Relaxed structures from a DFT study of Ti on Si's site at the C core of the Frank partial of vacancy type in SiC (P63mc)

They can include metastable forms and reference structures, such as a clean host or a free molecule. Learned potentials proposed many of the starting structures, and made any amorphous part.

The defect in the dipole's cell (C360Si359Ti, charge +2), relaxed in r2SCAN:
720
Lattice="15.9459 -19.0004 0.0069 16.0182 19.0004 0.1043 0 0 12.3107" pbc="T T T"
Si 16.004 -5.936 0.043
C 5.36 4.901 0.04
Si 21.264 -10.867 0.051
C 21.261 -8.988 0.05
C 19.496 -6.543 0.056
Si 21.25 -5.862 0.062
C 16.059 -4.066 0.067
C 21.269 -3.998 0.077
Si 12.607 -3.371 0.05
Si 17.821 -3.44 0.08
C 17.898 -1.567 0.114
C 12.753 -1.541 0.101
Si 11.059 -0.918 0.106
Si 16.163 -0.942 0.109
Si 21.372 -0.913 0.128
C 11.055 0.879 0.141
C 16.133 0.924 0.135
Si 14.4 1.54 0.126
C 8.96 2.826 0.092
Si 5.346 2.966 0.05
C 14.289 3.399 0.107
C 19.489 3.42 0.125
Si 10.731 3.734 0.099
Si 21.246 3.989 0.126
Si 16.033 4.053 0.11
C 10.68 5.588 0.084
Si 7.108 5.755 0.064
C 21.272 5.849 0.093
C 16.007 5.925 0.095
Si 12.458 6.369 0.087
Si 17.771 6.57 0.095
C 7.127 7.654 0.058
C 12.47 8.245 0.076
Si 10.664 8.679 0.069
Si 9.254 0.984 0.169
Si 19.545 1.55 0.185
C 21.279 0.915 0.275
C 8.06 -3.393 1.343
C 25.259 0.461 1.344
Si 8.01 -5.286 1.431
C 16.757 -16.742 1.522
C 13.225 -14.039 1.516
Si 15.018 -13.483 1.536
C 9.731 -11.11 1.514
Si 13.286 -10.83 1.536
C 13.28 -8.942 1.544
C 7.952 -8.408 1.494
Si 11.531 -8.173 1.525
C 11.553 -6.294 1.531
C 6.189 -5.679 1.482
Si 9.883 -3.092 1.535
C 2.643 -2.885 1.478
Si 4.476 -2.287 1.472
Si 24.238 -1.105 1.53
C 4.433 -0.325 1.549
Si 0.745 0.335 1.495
Si 27.178 0.53 1.49
Si 2.622 2.908 1.544
C 18.599 -14.178 1.56
Si 20.378 -13.474 1.578
C 15.042 -11.569 1.551
C 20.395 -11.563 1.583
Si 18.601 -10.978 1.572
C 18.606 -9.087 1.579
C 23.932 -8.747 1.595
Si 16.838 -8.454 1.569
Si 22.127 -8.298 1.592
C 16.862 -6.568 1.582
C 22.13 -6.434 1.599
Si 13.37 -5.854 1.562
Si 18.627 -5.935 1.595
Si 23.877 -5.709 1.592
C 18.668 -4.064 1.615
C 13.441 -4.004 1.592
C 23.857 -3.89 1.588
Si 15.22 -3.43 1.609
Si 20.416 -3.403 1.622
Si 25.508 -2.977 1.587
C 29.112 -2.936 1.575
C 15.312 -1.564 1.644
Si 13.592 -0.935 1.645
C 30.872 -0.304 1.575
C 6.294 2.387 1.598
C 27.356 2.518 1.574
Si 29.172 3.027 1.599
Si 8.017 3.316 1.621
C 11.668 3.297 1.642
Si 23.872 3.797 1.57
Si 13.41 3.981 1.642
C 8.02 5.212 1.609
C 23.928 5.642 1.584
C 13.366 5.83 1.629
C 18.638 5.931 1.637
Si 25.749 5.995 1.603
Si 9.774 6.096 1.618
Si 15.126 6.533 1.631
Si 20.414 6.507 1.63
C 9.799 7.974 1.609
Si 7.985 8.38 1.597
C 15.125 8.418 1.618
C 20.419 8.39 1.614
Si 23.994 8.706 1.603
Si 13.333 8.938 1.613
Si 18.659 9.078 1.616
C 13.325 10.837 1.599
C 18.651 10.981 1.604
Si 11.517 11.296 1.593
Si 22.213 11.402 1.6
Si 16.866 11.635 1.601
C 11.504 13.21 1.584
C 16.855 13.561 1.589
Si 13.223 14.086 1.582
Si 18.653 14.181 1.589
Si 14.965 16.755 1.577
C 20.509 -1.544 1.659
C 10.048 -1.252 1.659
Si 18.753 -0.938 1.658
C 8.843 -0.261 1.697
C 13.571 0.91 1.666
C 18.703 0.926 1.711
Si 11.834 1.484 1.672
Si 16.969 1.559 1.676
C 16.894 3.435 1.652
C 22.087 3.359 1.671
Si 18.642 4.055 1.659
Si 22.168 1.514 1.854
C 7.534 -0.719 2.018
Si 6.112 0.483 2.01
Si 7.247 -2.584 2.813
Si 24.476 1.273 2.828
C 14.024 -16.69 3.033
Si 8.862 -7.879 3.029
C 8.863 -5.983 2.998
Si 5.338 -4.946 3.019
C 5.387 -2.965 2.995
C 1.66 -0.313 3.038
Si 15.845 -16.086 3.058
C 15.9 -14.165 3.075
Si 17.692 -13.534 3.096
Si 12.374 -13.302 3.055
C 17.715 -11.623 3.107
C 12.384 -11.391 3.071
Si 15.939 -10.964 3.094
Si 21.262 -10.865 3.127
Si 10.638 -10.584 3.055
C 15.946 -9.074 3.102
C 21.26 -8.986 3.128
C 10.613 -8.696 3.058
Si 14.191 -8.376 3.088
Si 19.481 -8.425 3.122
Si 24.806 -8.039 3.134
C 14.221 -6.501 3.101
C 19.496 -6.542 3.133
C 24.81 -6.171 3.131
Si 16.004 -5.935 3.121
Si 21.25 -5.861 3.14
Si 10.694 -5.613 3.064
Si 26.53 -5.27 3.129
C 16.061 -4.066 3.145
C 10.756 -3.747 3.089
Si 12.595 -3.368 3.127
Si 23.005 -3.315 3.125
C 26.501 -3.342 3.124
Si 28.159 -2.336 3.107
C 23.168 -1.42 3.099
C 28.052 -0.272 3.055
Si 3.458 0.326 3.074
Si 29.938 0.357 3.106
C 3.547 2.27 3.086
Si 5.335 3.029 3.123
C 24.69 3.091 3.09
Si 26.535 3.321 3.119
C 5.348 4.94 3.119
C 26.595 5.242 3.141
Si 7.105 5.767 3.14
Si 23.071 6.323 3.133
C 7.126 7.662 3.135
C 23.076 8.195 3.14
Si 10.664 8.681 3.146
Si 21.324 8.952 3.15
C 10.669 10.559 3.133
C 21.312 10.846 3.141
C 15.981 10.982 3.141
Si 14.181 11.55 3.135
Si 19.55 11.59 3.14
C 14.155 13.492 3.123
C 19.549 13.521 3.13
Si 15.935 14.188 3.126
C 15.904 16.119 3.117
Si 17.72 16.755 3.123
C 21.269 -3.998 3.154
Si 17.822 -3.44 3.158
C 17.899 -1.567 3.191
C 12.737 -1.537 3.184
Si 11.04 -0.918 3.2
Si 16.164 -0.941 3.185
Si 21.373 -0.913 3.206
C 11.03 0.879 3.217
C 16.135 0.924 3.21
Si 14.404 1.542 3.198
C 8.954 2.838 3.169
C 14.291 3.4 3.183
C 19.489 3.421 3.203
Si 10.733 3.74 3.174
Si 21.246 3.989 3.204
Si 16.034 4.054 3.187
C 10.679 5.592 3.161
C 21.272 5.849 3.171
C 16.008 5.926 3.172
Si 12.459 6.37 3.165
Si 17.771 6.571 3.172
C 12.47 8.246 3.154
C 17.771 8.465 3.157
Si 15.995 9.078 3.154
Si 9.234 1.008 3.289
Si 19.545 1.551 3.262
C 21.279 0.915 3.353
C 8.043 -3.357 4.425
C 25.259 0.461 4.422
Si 8.002 -5.263 4.515
Si 6.096 0.469 4.455
C 16.752 -16.74 4.599
C 18.597 -14.173 4.637
C 13.225 -14.039 4.594
Si 15.018 -13.482 4.613
C 15.042 -11.568 4.628
C 9.73 -11.108 4.591
Si 13.286 -10.829 4.614
C 13.278 -8.94 4.621
Si 16.837 -8.453 4.646
C 7.952 -8.399 4.569
Si 11.529 -8.168 4.602
C 11.548 -6.289 4.606
Si 13.367 -5.852 4.638
C 6.186 -5.671 4.561
Si 9.865 -3.071 4.623
C 2.636 -2.888 4.552
Si 4.461 -2.282 4.551
Si 24.238 -1.105 4.608
C 4.373 -0.327 4.618
Si 0.739 0.336 4.575
Si 27.178 0.53 4.568
Si 2.616 2.912 4.617
Si 23.872 3.797 4.648
Si 20.372 -13.458 4.66
C 20.393 -11.553 4.664
Si 18.599 -10.974 4.651
C 18.604 -9.084 4.657
C 23.932 -8.745 4.673
Si 22.126 -8.297 4.67
C 16.862 -6.568 4.659
C 22.13 -6.433 4.677
Si 18.627 -5.934 4.673
Si 23.877 -5.709 4.67
C 18.668 -4.064 4.693
C 13.437 -4.002 4.664
C 23.857 -3.89 4.666
Si 15.219 -3.429 4.684
Si 20.416 -3.403 4.7
Si 25.508 -2.977 4.665
C 29.112 -2.936 4.651
C 15.314 -1.563 4.718
C 20.509 -1.544 4.737
Si 13.595 -0.934 4.719
Si 18.753 -0.938 4.735
C 30.868 -0.304 4.655
C 13.578 0.911 4.733
Si 11.846 1.49 4.743
C 6.272 2.428 4.672
C 27.356 2.518 4.652
Si 29.172 3.028 4.676
Si 8.006 3.33 4.699
C 11.671 3.302 4.714
C 16.894 3.435 4.73
C 22.087 3.359 4.748
Si 13.413 3.983 4.718
Si 18.641 4.055 4.737
C 8.017 5.222 4.685
C 23.928 5.642 4.662
C 13.368 5.832 4.706
C 18.638 5.931 4.714
Si 25.748 5.996 4.68
Si 9.774 6.099 4.696
Si 15.127 6.534 4.708
Si 20.414 6.507 4.707
C 9.798 7.977 4.686
Si 7.985 8.383 4.675
C 15.125 8.419 4.695
C 20.418 8.391 4.691
Si 23.994 8.711 4.679
Si 13.333 8.939 4.69
Si 18.659 9.08 4.693
C 13.325 10.837 4.676
C 18.651 10.983 4.681
Si 11.517 11.297 4.671
Si 22.213 11.409 4.678
Si 16.866 11.635 4.678
C 11.504 13.21 4.662
C 16.853 13.56 4.667
Si 13.223 14.086 4.659
Si 18.65 14.181 4.667
Si 14.966 16.755 4.653
C 10.01 -1.228 4.754
C 8.79 -0.203 4.848
C 18.702 0.926 4.788
Si 16.968 1.559 4.753
Si 22.168 1.514 4.932
C 7.444 -0.663 5.188
Si 7.225 -2.523 5.924
Si 24.476 1.273 5.906
C 14.024 -16.69 6.112
Si 15.844 -16.086 6.136
Si 12.374 -13.301 6.133
C 12.384 -11.39 6.149
Si 10.638 -10.582 6.133
C 10.612 -8.693 6.135
Si 8.861 -7.872 6.106
C 8.86 -5.974 6.076
Si 10.692 -5.605 6.14
Si 5.337 -4.939 6.099
C 5.374 -2.962 6.074
C 1.67 -0.308 6.119
C 28.051 -0.272 6.134
Si 3.475 0.343 6.136
C 15.9 -14.164 6.154
Si 17.691 -13.534 6.174
C 17.715 -11.622 6.186
Si 15.939 -10.964 6.172
Si 21.261 -10.863 6.208
C 15.945 -9.073 6.18
C 21.26 -8.985 6.207
Si 14.19 -8.375 6.165
Si 19.48 -8.424 6.2
Si 24.806 -8.039 6.212
C 14.22 -6.5 6.177
C 19.496 -6.542 6.211
C 24.81 -6.171 6.209
Si 16.004 -5.935 6.198
Si 21.25 -5.861 6.218
Si 26.53 -5.27 6.207
C 16.06 -4.065 6.221
C 21.269 -3.998 6.232
C 10.76 -3.739 6.162
Si 12.596 -3.364 6.201
Si 17.821 -3.439 6.235
Si 23.005 -3.315 6.203
C 26.502 -3.342 6.202
Si 28.159 -2.336 6.185
C 23.168 -1.42 6.177
Si 29.937 0.357 6.185
C 3.54 2.277 6.159
C 8.963 2.854 6.239
Si 5.32 3.027 6.179
C 24.691 3.091 6.168
Si 26.535 3.321 6.197
C 5.346 4.942 6.195
C 26.595 5.242 6.218
C 10.682 5.595 6.238
Si 7.103 5.769 6.218
C 21.272 5.849 6.248
C 16.008 5.926 6.25
Si 23.071 6.324 6.21
Si 12.46 6.372 6.242
Si 17.771 6.571 6.25
C 7.126 7.663 6.214
C 12.47 8.247 6.231
C 23.076 8.197 6.216
C 17.77 8.465 6.234
Si 10.664 8.681 6.224
Si 21.324 8.953 6.226
Si 15.995 9.078 6.232
C 10.669 10.559 6.211
C 21.312 10.848 6.218
C 15.981 10.982 6.219
Si 14.181 11.551 6.213
Si 19.55 11.591 6.218
C 14.156 13.493 6.201
C 19.548 13.522 6.208
Si 15.935 14.189 6.203
C 15.903 16.121 6.193
Si 17.718 16.76 6.198
C 17.898 -1.567 6.268
C 12.747 -1.534 6.255
Si 11.052 -0.907 6.271
Si 16.164 -0.941 6.262
Si 21.373 -0.913 6.283
C 11.074 0.892 6.286
C 16.133 0.924 6.286
Si 14.4 1.541 6.276
Si 19.544 1.551 6.34
C 14.29 3.4 6.26
C 19.489 3.421 6.281
Si 10.738 3.745 6.25
Si 21.246 3.989 6.282
Si 16.034 4.053 6.265
C 21.279 0.915 6.43
Si 9.288 1.04 6.356
C 8.058 -3.355 7.486
C 25.259 0.461 7.5
C 7.953 -8.401 7.644
C 6.187 -5.672 7.638
Si 8.002 -5.248 7.602
C 2.631 -2.88 7.628
Si 4.461 -2.286 7.621
Si 27.178 0.53 7.646
C 16.753 -16.741 7.679
C 18.597 -14.175 7.717
C 13.225 -14.039 7.671
Si 15.018 -13.483 7.692
Si 20.375 -13.468 7.74
C 15.042 -11.569 7.706
C 20.395 -11.559 7.746
C 9.731 -11.108 7.668
Si 18.6 -10.976 7.73
Si 13.286 -10.829 7.691
C 18.605 -9.086 7.734
C 13.278 -8.94 7.698
Si 16.838 -8.453 7.724
Si 22.127 -8.297 7.749
Si 11.53 -8.168 7.678
C 16.862 -6.568 7.736
C 11.55 -6.289 7.68
Si 13.368 -5.851 7.713
Si 23.877 -5.709 7.748
C 13.437 -4.001 7.739
C 23.857 -3.89 7.744
Si 9.866 -3.059 7.697
Si 25.508 -2.977 7.742
C 29.113 -2.936 7.729
Si 24.238 -1.105 7.685
C 4.419 -0.304 7.675
C 30.871 -0.304 7.733
Si 0.743 0.336 7.651
Si 6.11 0.526 7.706
C 6.264 2.424 7.717
C 27.356 2.518 7.73
Si 2.615 2.912 7.694
Si 23.872 3.797 7.725
C 23.928 5.642 7.738
Si 11.518 11.296 7.749
C 11.504 13.21 7.74
C 16.854 13.562 7.744
Si 13.224 14.086 7.737
Si 18.652 14.181 7.745
Si 14.967 16.755 7.731
C 23.932 -8.747 7.752
C 22.13 -6.434 7.755
Si 18.627 -5.934 7.751
C 18.668 -4.064 7.771
Si 15.219 -3.429 7.761
Si 20.416 -3.403 7.777
C 15.315 -1.563 7.796
C 20.508 -1.544 7.814
C 10.042 -1.212 7.818
Si 13.596 -0.934 7.797
Si 18.753 -0.938 7.813
C 13.58 0.911 7.818
Si 11.848 1.489 7.832
Si 16.967 1.559 7.831
Si 29.172 3.028 7.755
Si 8.02 3.328 7.773
C 11.671 3.302 7.795
C 16.893 3.435 7.807
C 22.087 3.359 7.826
Si 13.412 3.982 7.797
Si 18.641 4.055 7.815
C 8.017 5.219 7.763
C 13.368 5.831 7.784
C 18.638 5.931 7.792
Si 25.748 5.996 7.757
Si 9.775 6.098 7.774
Si 15.127 6.533 7.786
Si 20.414 6.507 7.784
C 9.799 7.975 7.764
Si 7.985 8.381 7.754
C 15.125 8.419 7.773
C 20.418 8.39 7.768
Si 23.994 8.71 7.755
Si 13.333 8.939 7.768
Si 18.659 9.078 7.77
C 13.325 10.837 7.754
C 18.65 10.98 7.758
Si 22.214 11.409 7.755
Si 16.866 11.635 7.756
C 8.871 -0.11 7.865
C 18.701 0.926 7.865
C 7.502 -0.536 8.044
Si 22.168 1.514 8.01
Si 24.475 1.273 8.983
C 8.869 -5.993 9.148
Ti 7.217 -2.402 9.123
C 14.025 -16.69 9.19
Si 15.846 -16.087 9.216
C 15.901 -14.165 9.232
Si 12.374 -13.302 9.21
C 12.385 -11.392 9.226
Si 15.939 -10.965 9.25
Si 10.639 -10.585 9.21
C 10.615 -8.698 9.211
Si 14.191 -8.376 9.242
Si 8.865 -7.882 9.18
Si 10.696 -5.61 9.214
Si 5.336 -4.958 9.179
C 10.763 -3.745 9.236
C 5.289 -2.998 9.167
C 1.679 -0.311 9.192
C 28.053 -0.272 9.212
Si 3.478 0.345 9.218
C 3.542 2.271 9.239
C 24.69 3.091 9.246
Si 17.692 -13.536 9.254
C 17.715 -11.625 9.264
Si 21.263 -10.867 9.287
C 15.946 -9.074 9.257
C 21.261 -8.987 9.285
Si 19.481 -8.426 9.278
Si 24.806 -8.039 9.29
C 14.22 -6.5 9.253
C 19.496 -6.543 9.289
C 24.81 -6.171 9.286
Si 16.004 -5.935 9.275
Si 21.25 -5.861 9.295
Si 26.53 -5.27 9.285
C 16.06 -4.066 9.298
C 21.269 -3.998 9.31
Si 12.598 -3.366 9.278
Si 17.821 -3.44 9.313
Si 23.005 -3.315 9.281
C 26.502 -3.342 9.28
Si 28.16 -2.336 9.263
C 17.899 -1.567 9.345
C 12.752 -1.537 9.334
C 23.167 -1.42 9.254
Si 11.057 -0.913 9.35
Si 16.164 -0.942 9.34
Si 29.94 0.357 9.263
C 8.96 2.835 9.317
Si 5.324 2.998 9.27
Si 26.535 3.321 9.275
C 14.29 3.4 9.339
Si 10.734 3.737 9.33
Si 16.033 4.053 9.343
C 5.355 4.916 9.278
C 26.595 5.242 9.295
C 10.681 5.59 9.316
Si 7.107 5.759 9.299
C 21.272 5.849 9.326
C 16.008 5.926 9.328
Si 23.071 6.323 9.287
Si 12.459 6.37 9.32
Si 17.771 6.571 9.327
C 7.126 7.657 9.293
C 12.47 8.245 9.309
C 23.076 8.196 9.292
C 17.77 8.464 9.312
Si 10.664 8.679 9.302
Si 21.324 8.951 9.303
Si 15.995 9.077 9.309
C 10.669 10.558 9.289
C 21.312 10.844 9.294
C 15.981 10.982 9.296
Si 14.181 11.55 9.291
Si 19.547 11.585 9.296
C 14.155 13.492 9.278
C 19.543 13.51 9.286
Si 15.935 14.188 9.281
C 15.904 16.12 9.272
Si 17.719 16.756 9.28
Si 21.372 -0.913 9.361
C 11.062 0.885 9.38
C 16.135 0.924 9.366
Si 9.261 1 9.423
Si 14.403 1.541 9.358
Si 19.543 1.55 9.418
C 19.489 3.42 9.358
Si 21.245 3.989 9.359
C 21.278 0.915 9.508
C 25.259 0.461 10.577
C 13.225 -14.039 10.749
C 9.731 -11.11 10.746
C 7.955 -8.406 10.723
C 6.19 -5.689 10.717
Si 8.023 -5.314 10.686
C 8.115 -3.478 10.662
C 2.618 -2.89 10.72
Si 4.438 -2.307 10.717
Si 0.755 0.335 10.733
Si 27.178 0.53 10.724
C 16.758 -16.742 10.757
C 18.599 -14.18 10.796
Si 15.018 -13.483 10.769
Si 20.379 -13.479 10.82
C 15.042 -11.569 10.784
C 20.396 -11.567 10.822
Si 18.602 -10.98 10.807
Si 13.286 -10.83 10.769
C 18.606 -9.088 10.812
C 13.28 -8.942 10.776
C 23.932 -8.748 10.829
Si 16.838 -8.455 10.802
Si 22.128 -8.298 10.826
Si 11.53 -8.172 10.755
C 16.862 -6.569 10.814
C 22.131 -6.434 10.832
C 11.552 -6.293 10.757
Si 13.369 -5.853 10.791
Si 18.627 -5.935 10.829
Si 23.877 -5.709 10.825
C 18.667 -4.064 10.848
C 13.44 -4.004 10.818
C 23.857 -3.89 10.821
Si 15.22 -3.43 10.839
Si 9.893 -3.096 10.788
Si 25.508 -2.977 10.82
C 29.114 -2.935 10.807
Si 24.238 -1.105 10.763
C 4.412 -0.328 10.751
C 30.878 -0.304 10.811
Si 6.134 0.393 10.804
C 6.29 2.335 10.802
C 27.356 2.518 10.807
Si 2.621 2.908 10.779
Si 29.172 3.028 10.832
Si 23.871 3.797 10.803
C 8.017 5.204 10.842
C 23.928 5.642 10.816
Si 25.749 5.995 10.835
C 9.798 7.972 10.842
Si 7.985 8.378 10.831
C 20.419 8.39 10.846
Si 23.995 8.707 10.833
Si 13.333 8.938 10.846
Si 18.659 9.077 10.849
C 13.325 10.837 10.832
C 18.649 10.979 10.837
Si 11.518 11.296 10.827
Si 22.211 11.399 10.833
Si 16.865 11.633 10.834
C 11.504 13.21 10.817
C 16.851 13.558 10.823
Si 13.224 14.086 10.815
Si 18.647 14.175 10.824
Si 14.968 16.755 10.81
Si 20.415 -3.403 10.855
C 15.317 -1.564 10.875
C 20.508 -1.544 10.893
C 10.041 -1.245 10.891
Si 13.599 -0.935 10.875
Si 18.752 -0.938 10.891
C 13.58 0.91 10.898
C 18.701 0.926 10.944
Si 11.846 1.486 10.909
Si 16.967 1.559 10.91
Si 8.025 3.304 10.853
C 11.67 3.299 10.875
C 16.893 3.435 10.886
C 22.087 3.359 10.903
Si 13.411 3.981 10.876
Si 18.641 4.054 10.893
C 13.367 5.83 10.862
C 18.638 5.931 10.87
Si 9.775 6.092 10.852
Si 15.126 6.533 10.864
Si 20.414 6.506 10.862
C 15.125 8.419 10.851
C 8.83 -0.202 10.98
Si 22.168 1.514 11.087
C 7.454 -0.787 11.182
Si 7.245 -2.574 12.039
Si 24.475 1.273 12.061
C 8.877 -6.017 12.24
C 5.381 -2.978 12.227
C 14.025 -16.69 12.267
Si 15.846 -16.087 12.293
C 15.9 -14.165 12.309
Si 17.692 -13.537 12.33
Si 12.374 -13.303 12.288
C 17.714 -11.625 12.341
C 12.386 -11.393 12.304
Si 15.939 -10.965 12.327
Si 10.641 -10.588 12.288
C 15.946 -9.074 12.335
C 10.618 -8.703 12.291
Si 14.191 -8.376 12.321
Si 8.868 -7.896 12.266
C 14.22 -6.501 12.333
Si 10.701 -5.622 12.297
Si 5.338 -4.953 12.25
C 10.781 -3.76 12.325
Si 28.16 -2.336 12.34
C 23.168 -1.42 12.332
C 1.692 -0.312 12.276
C 28.053 -0.272 12.288
Si 3.509 0.341 12.318
Si 29.939 0.357 12.339
C 3.553 2.265 12.321
C 24.69 3.091 12.323
Si 19.482 -8.426 12.355
Si 24.807 -8.039 12.367
C 24.81 -6.171 12.364
Si 26.53 -5.27 12.362
Si 23.005 -3.315 12.358
C 26.502 -3.342 12.357
Si 26.534 3.321 12.352
C 26.595 5.241 12.373
Si 23.071 6.323 12.365
C 23.076 8.195 12.371
C 17.77 8.464 12.39
Si 21.324 8.949 12.382
Si 15.995 9.077 12.387
C 10.669 10.558 12.366
C 21.312 10.842 12.374
C 15.981 10.981 12.375
Si 14.181 11.55 12.369
Si 19.549 11.587 12.374
C 14.155 13.492 12.357
C 19.548 13.517 12.363
Si 15.935 14.188 12.36
C 15.903 16.121 12.354
Si 17.718 16.756 12.364
